Relaxed structures: amorphous SiO2/HfO2 with an oxide layer of 50% Tc and 50% Y

Each slab has the added oxide between SiO2 below and HfO2 above. Learned potentials melted, quenched and relaxed it. DFT then relaxed only its middle, for up to 12 steps.

A slab (Hf24O116Si24Tc4Y4), relaxed in r2SCAN:
172
Lattice="10.5 0 0 0 10.5 0 0 0 31" pbc="T T F"
O 8.124 0.929 5.331
O 9.106 3.44 5.531
O 7.974 6.078 5.475
O 7.489 8.835 5.548
O 5.513 0.102 5.644
O 0.269 1.223 5.603
Si 9.298 1.867 5.969
Si 7.098 10.354 5.992
O 2.879 0.58 6.143
O 4.642 2.486 6.236
Si 7.268 7.373 6.228
Si 8.251 4.642 6.253
O 5.643 7.14 6.268
O 1.047 9.253 6.407
Si 1.318 0.357 6.523
Si 4.408 0.924 6.527
O 6.774 4.021 6.453
O 4.247 4.987 6.49
O 2.831 7.26 6.587
Si 5.257 3.793 6.922
Si 4.265 6.544 6.91
Si 1.547 7.996 7.314
O 7.22 0.104 7.604
O 9.171 1.807 7.589
O 9.016 5.047 7.643
O 0.276 7.023 7.596
O 8.074 7.434 7.662
O 4.71 0.629 8.117
O 1.049 0.831 8.06
Si 9.333 6.546 8.216
O 5.75 8.758 8.421
O 5.366 3.629 8.535
O 4.401 6.579 8.532
Si 10.263 1.562 8.741
O 2.059 8.61 8.721
Si 6.03 10.327 8.658
O 2.837 3.448 9.094
O 0.188 2.909 9.502
Si 5.115 7.646 9.519
O 10.201 0.158 9.72
Si 4.351 3.623 9.747
O 9.224 6.316 9.787
Si 0.918 9.446 9.905
O 6.463 0.237 10.145
Si 1.635 3.2 10.194
O 6.399 7.186 10.371
O 4.935 2.393 10.599
O 0.033 8.281 10.559
O 4.051 7.972 10.721
O 4.54 4.818 10.819
O 2.135 1.878 10.935
Si 9.611 7.105 11.137
O 1.894 9.885 11.127
Si 5.549 1.067 11.168
O 1.517 4.43 11.197
O 4.26 0.24 11.61
Si 2.666 0.63 11.786
O 1.964 6.917 11.928
Si 6.816 7.219 11.948
O 8.346 7.7 11.934
O 10.178 6.013 12.176
Si 3.44 7.472 12.153
O 9.44 0.916 12.289
O 6.554 1.469 12.412
Si 5.063 4.983 12.37
Si 1.21 5.535 12.352
O 6.563 5.659 12.431
O 6.054 8.369 12.816
O 4.162 6.208 12.908
O 4.825 3.624 13.226
O 2.61 1.147 13.313
Tc 8.164 1.274 13.301
O 3.544 8.62 13.305
O 1.54 4.984 13.803
Si 5.007 8.91 13.979
O 8.517 2.689 14.13
Hf 4.181 1.969 14.171
O 5.059 0.058 14.283
O 7.947 10.495 14.397
O 8.047 7.567 15.141
O 6.713 4.88 15.401
O 5.448 8.337 15.414
O 6.076 2.17 15.593
O 3.258 2.798 15.65
O 1.797 8.311 15.604
Y 2.123 4.848 15.823
O 9.992 5.855 16.029
Y 6.304 10.227 16.241
Tc 6.412 3.651 16.495
Tc 8.806 6.983 16.515
O 3.545 6.449 16.6
Tc 2.3 7.846 17.13
O 8.124 0.343 17.203
O 4.964 4.084 17.373
O 9.369 8.362 17.375
O 4.692 0.577 17.459
O 7.693 3.499 17.618
O 7.598 6.242 17.585
O 1.625 3.787 17.655
O 1.317 6.449 17.651
O 3.813 8.662 17.667
Y 3.329 2.238 17.863
Y 5.319 6.988 17.948
O 6.428 8.888 18.218
O 1.384 9.014 18.184
Hf 8.213 9.939 18.83
Hf 4.806 10.093 19.248
Hf 1.22 4.87 19.27
O 9.935 6.099 19.323
O 3.212 5.906 19.43
O 2.799 0.529 19.468
O 9.879 0.782 19.464
O 4.853 2.394 19.518
O 6.232 5.318 19.473
O 6.632 0.381 19.703
Hf 8.255 4.917 19.755
Hf 0.929 10.005 19.907
O 10.182 3.695 20.006
O 2.58 3.467 20.081
O 4.375 8.335 20.125
O 9.582 8.84 20.085
Hf 4.567 4.465 20.217
O 7.825 3.167 20.655
Hf 9.691 2.018 21.038
Hf 6.352 1.845 21.11
Hf 3.173 1.86 21.133
Hf 3.098 7.176 21.082
Hf 10.113 7.175 21.061
O 1.43 8.475 21.086
O 1.263 5.915 21.356
O 8.453 5.941 21.431
O 4.68 0.493 21.456
O 1.146 0.979 21.459
O 8.182 0.827 21.632
O 4.518 5.851 21.637
O 4.757 3.169 21.765
O 2.963 1.865 23.204
O 6.463 1.865 23.206
O 9.963 1.858 23.208
O 2.963 7.116 23.209
O 6.462 7.117 23.212
O 9.967 7.108 23.211
O 2.964 4.59 23.405
O 6.467 4.591 23.399
O 9.965 4.582 23.402
O 2.964 9.839 23.406
O 6.463 9.839 23.405
O 9.963 9.832 23.393
Hf 1.212 0.452 23.686
Hf 4.713 0.456 23.692
Hf 8.214 0.454 23.687
Hf 1.214 5.703 23.694
Hf 4.715 5.708 23.69
Hf 8.217 5.706 23.693
Hf 2.962 3.117 24.79
Hf 6.464 3.121 24.789
Hf 9.963 3.115 24.793
Hf 2.963 8.367 24.795
Hf 6.463 8.371 24.796
Hf 9.964 8.369 24.791
O 1.212 1.822 25.158
O 4.711 1.827 25.161
O 8.212 1.825 25.159
O 1.212 4.264 25.222
O 4.716 4.268 25.214
O 8.214 4.267 25.219
O 1.216 7.075 25.165
O 4.712 7.077 25.164
O 8.214 7.077 25.164
O 1.208 9.517 25.217
O 4.714 9.519 25.223
O 8.217 9.519 25.215

A slab (Hf24O116Si24Tc4Y4), relaxed in r2SCAN:
172
Lattice="10.5 0 0 0 10.5 0 0 0 31" pbc="T T F"
O 7.371 4.934 5.399
O 4.651 5.591 5.371
O 1.428 1.684 5.646
O 9.384 2.866 5.641
O 2.756 3.813 5.607
O 6.246 7.569 5.586
O 9.777 0.232 5.911
Si 6.162 5.963 5.888
O 4.251 1.66 6.073
Si 10.389 1.69 6.215
Si 8.045 3.649 6.227
Si 3.29 5.213 6.19
O 2.093 6.323 6.202
O 6.211 10.37 6.212
Si 2.782 2.344 6.295
O 6.855 2.518 6.251
O 8.3 8.687 6.359
O 0.492 8.458 6.549
Si 6.706 8.83 6.532
Si 5.757 1.38 6.686
Si 9.676 9.382 6.794
Si 1.117 7.121 7.241
O 6.214 5.723 7.494
O 8.59 4.231 7.667
O 3.717 4.89 7.72
O 10.267 6.33 7.726
O 10.495 1.789 7.846
O 2.528 2.356 7.914
O 6.161 8.542 8.029
O 5.701 1.542 8.299
O 9.468 9.701 8.365
O 0.676 4.146 8.531
Si 9.78 4.975 8.493
Si 5.046 5.304 8.525
O 2.06 7.514 8.512
Si 1.121 2.605 8.688
Si 5.224 8.223 9.308
O 5.522 4.046 9.389
O 4.813 6.64 9.41
O 3.842 9.097 9.373
Si 5.479 2.445 9.594
Si 2.337 8.539 9.73
O 1.177 9.693 9.768
O 9.132 5.174 9.927
Si 10.044 9.834 9.894
O 4.054 2.04 10.158
O 1.477 2.19 10.242
O 6.111 8.566 10.601
O 9.653 0.748 10.66
O 6.616 2.114 10.679
O 9.458 8.571 10.755
Si 2.814 1.892 11.128
O 2.346 7.745 11.125
Si 9.01 4.761 11.475
O 9.932 3.398 11.702
O 2.946 0.398 11.787
O 7.527 4.28 11.933
Si 9.68 1.754 11.989
Si 6.976 2.754 12.118
O 9.337 6.218 12.149
Si 9.119 7.855 12.184
Si 6.036 8.395 12.205
O 3.057 2.941 12.371
O 7.594 8.232 12.646
O 8.172 1.798 12.669
O 5.091 7.211 12.724
O 5.296 9.783 12.762
Y 3.026 7.127 12.929
O 0.215 1.129 13.053
O 5.673 2.809 13.066
Si 3.807 10.346 13.069
O 10.127 8.444 13.303
Si 4.139 2.692 13.589
O 2.827 9.219 13.75
O 3.936 1.126 14.074
O 1.238 6.364 14.151
Y 0.677 9.938 14.197
O 9.113 5.409 14.593
O 3.853 3.684 14.801
Tc 0.127 5.623 15.253
O 6.895 8.716 15.345
O 9.148 10.336 15.381
O 0.745 4.035 15.515
O 6.533 0.924 15.885
Tc 7.592 10.059 16.035
O 6.034 5.372 16.543
Y 2.809 3.828 16.617
O 10.381 6.613 16.671
O 9.016 2.427 16.867
O 1.516 8.908 16.895
O 3.094 1.585 17.019
O 2.465 5.934 17.012
Y 5.204 1.607 17.649
O 7.754 9.782 17.75
O 0.574 0.929 17.751
Hf 2.487 10.36 17.871
O 0.755 3.561 17.973
Tc 6.62 4.917 18.039
O 4.46 10.034 18.039
O 6.967 3.221 18.136
Hf 1.519 7.207 18.053
Tc 10.049 2.268 18.164
O 4.529 3.787 18.174
O 8.1 5.677 18.191
O 0.061 6.415 19.445
O 2.669 8.475 19.35
O 9.17 1.1 19.458
O 5.776 5.728 19.527
O 5.994 0.858 19.68
O 9.605 3.413 19.66
O 2.518 5.875 19.747
O 2.743 0.575 19.77
O 2.412 3.308 19.917
Hf 7.784 10.023 19.867
Hf 4.036 4.519 19.994
Hf 0.806 4.536 20.117
Hf 4.381 9.759 20.14
O 6.255 8.694 20.175
O 9.025 8.651 20.186
O 4.549 3.085 21.245
Hf 9.768 7.193 21.232
Hf 2.359 1.774 21.34
Hf 5.971 6.998 21.295
Hf 2.457 7.3 21.307
Hf 6.135 1.949 21.422
Hf 9.486 2.041 21.368
O 7.738 3.041 21.507
O 4.214 8.279 21.52
O 0.671 3.148 21.623
O 0.854 8.309 21.618
O 7.812 0.427 21.716
O 4.345 5.753 21.719
O 7.818 6.317 21.668
O 4.314 0.527 21.793
O 0.738 0.68 21.77
O 0.825 5.729 21.792
O 2.549 1.696 23.436
O 6.044 1.694 23.43
O 9.553 1.697 23.428
O 2.55 6.944 23.432
O 6.047 6.945 23.432
O 9.55 6.948 23.43
O 2.548 4.422 23.626
O 6.045 4.424 23.621
O 9.546 4.426 23.622
O 2.55 9.671 23.624
O 6.046 9.673 23.628
O 9.549 9.677 23.624
Hf 0.801 0.293 23.916
Hf 4.297 0.292 23.921
Hf 7.797 0.291 23.915
Hf 0.797 5.542 23.915
Hf 4.296 5.543 23.917
Hf 7.796 5.542 23.915
Hf 2.547 2.958 25.017
Hf 6.045 2.957 25.011
Hf 9.547 2.956 25.01
Hf 2.548 8.207 25.015
Hf 6.047 8.206 25.016
Hf 9.549 8.209 25.012
O 0.797 1.668 25.387
O 4.298 1.669 25.39
O 7.798 1.667 25.381
O 0.795 4.109 25.441
O 4.297 4.11 25.443
O 7.794 4.107 25.437
O 0.798 6.919 25.384
O 4.297 6.917 25.387
O 7.799 6.918 25.384
O 0.798 9.36 25.441
O 4.296 9.359 25.448
O 7.798 9.358 25.441

A slab (Hf24O116Si24Tc4Y4), relaxed in r2SCAN:
172
Lattice="10.5 0 0 0 10.5 0 0 0 31" pbc="T T F"
O 0.847 8.879 5.26
O 0.932 1.259 5.476
O 0.265 6.257 5.587
O 2.784 7.264 5.603
Si 1.23 7.497 6.031
Si 0.783 10.255 6.112
O 1.045 3.868 6.181
O 8.918 4.305 6.249
O 5.348 8.243 6.213
O 4.71 5.647 6.34
Si 10.377 4.962 6.494
Si 4.135 7.156 6.46
Si 1.398 2.364 6.605
O 9.794 10.191 6.708
O 8.168 1.87 6.831
O 2.973 2.084 6.907
O 4.761 0.127 6.997
O 6.418 3.913 7.028
O 2.071 10.156 7.13
Si 7.937 3.423 7.205
O 7.31 9.97 7.213
Si 5.804 9.42 7.281
Si 8.584 0.428 7.455
Si 3.33 0.616 7.536
Si 5.347 4.935 7.656
O 1.03 7.616 7.66
O 0.608 2.029 7.986
O 3.703 7.353 8.018
O 10.328 5.417 8.057
O 4.253 4.157 8.565
O 5.888 6.121 8.678
O 8.192 3.64 8.778
Si 0.256 6.779 8.825
O 5.713 8.797 8.785
O 9.165 0.664 8.977
O 3.46 0.611 9.144
Si 4.938 7.411 9.075
Si 10.412 1.603 9.376
O 9.632 7.733 9.538
O 1.349 6.311 10.002
Si 4.189 3.516 10.083
O 0.991 0.732 10.184
Si 8.817 3.972 10.22
O 2.782 2.741 10.34
O 10.025 2.897 10.259
Si 2.559 1.125 10.417
O 5.414 2.461 10.367
O 9.391 5.472 10.449
O 4.434 7.412 10.588
Si 9.219 7 10.94
O 4.146 4.8 11.089
O 7.774 3.99 11.465
O 7.753 7.306 11.489
Si 1.218 6.114 11.618
Si 4.2 6.264 11.702
O 5.522 0.028 11.815
O 2.838 0.421 11.827
Si 5.728 1.663 11.801
O 0.028 7.262 11.978
O 7.324 1.659 12.189
O 2.661 6.671 12.258
O 0.834 4.776 12.358
O 5.465 6.382 12.709
Y 2.078 9.118 12.733
O 4.761 2.375 12.844
O 9.638 2.81 12.842
Si 8.038 3.008 12.757
Si 6.896 7.129 12.875
Si 5.431 9.809 13.283
Si 0.459 3.546 13.403
O 6.627 8.669 13.411
O 4.032 9.039 13.415
O 1.673 2.565 13.46
Y 3.278 1.437 14.033
O 7.852 6.655 14.061
O 7.475 3.294 14.211
O 1.556 10.187 14.406
O 5.634 0.346 14.502
O 0.114 4.198 14.872
O 8.451 10.105 15.174
O 3.448 3.547 15.346
Hf 7.834 8.254 15.333
Y 7.388 1.535 15.425
O 9.83 1.837 15.579
Y 0.073 10.229 15.969
O 3.607 0.963 16.534
Tc 9.854 3.477 16.481
O 9.406 7.989 16.503
O 1.613 8.158 16.461
O 5.742 2.645 16.633
O 5.218 5.398 16.602
O 6.44 7.947 16.624
Tc 4.492 3.807 16.67
O 9.564 5.228 16.924
O 8.281 3.007 17.088
O 3.933 8.895 17.278
O 6.111 0.161 17.358
O 0.555 3.113 17.577
Tc 4.457 0.011 17.662
O 3.35 6.459 17.968
Hf 5.475 7.011 18.023
Tc 2.071 7.616 17.99
O 0.754 10.489 17.991
O 3.658 3.626 18.116
Hf 9.163 6.796 18.121
O 7.254 6.234 18.54
O 0.774 6.64 18.557
O 4.094 0.687 19.243
O 9.384 8.419 19.346
O 5.359 8.553 19.311
O 2.357 8.689 19.341
O 9.351 1.641 19.602
Hf 0.534 0.632 19.782
O 9.216 5.439 19.849
O 5.193 5.571 19.879
O 1.841 2.064 20.074
O 1.926 4.645 20.301
Hf 7.194 5.407 20.427
O 7.2 3.469 20.884
Hf 3.303 1.516 21.146
Hf 0.24 5.263 21.125
Hf 3.558 5.267 21.121
Hf 5.881 8.864 21.137
O 7.333 10.194 21.089
Hf 8.421 1.97 21.221
O 7.238 7.342 21.237
Hf 8.905 8.719 21.195
O 1.937 10.37 21.283
O 1.899 6.778 21.456
Hf 2.696 8.535 21.452
O 4.151 3.389 21.673
O 4.422 7.297 21.729
O 4.471 10.261 21.738
O 9.849 10.485 21.662
O 9.892 3.465 21.77
O 9.911 7.055 21.826
O 3.243 1.739 23.377
O 8.49 1.738 23.373
O 3.238 5.231 23.379
O 8.487 5.231 23.381
O 3.241 8.73 23.38
O 8.49 8.728 23.379
O 0.516 1.734 23.574
O 5.767 1.733 23.569
O 0.513 5.233 23.582
O 5.764 5.232 23.576
O 0.515 8.73 23.577
O 5.765 8.731 23.574
Hf 4.65 3.482 23.862
Hf 9.9 3.482 23.866
Hf 4.651 6.98 23.863
Hf 9.901 6.982 23.869
Hf 4.654 10.483 23.863
Hf 9.904 10.483 23.86
Hf 1.988 1.733 24.961
Hf 7.238 1.733 24.957
Hf 1.987 5.231 24.966
Hf 7.236 5.231 24.964
Hf 1.986 8.731 24.964
Hf 7.236 8.731 24.962
O 3.279 3.482 25.335
O 8.529 3.481 25.337
O 3.278 6.981 25.334
O 8.528 6.982 25.339
O 3.281 10.484 25.332
O 8.529 10.485 25.328
O 0.838 3.481 25.393
O 6.088 3.481 25.387
O 0.838 6.984 25.397
O 6.088 6.983 25.39
O 0.841 10.483 25.387
O 6.09 10.484 25.387
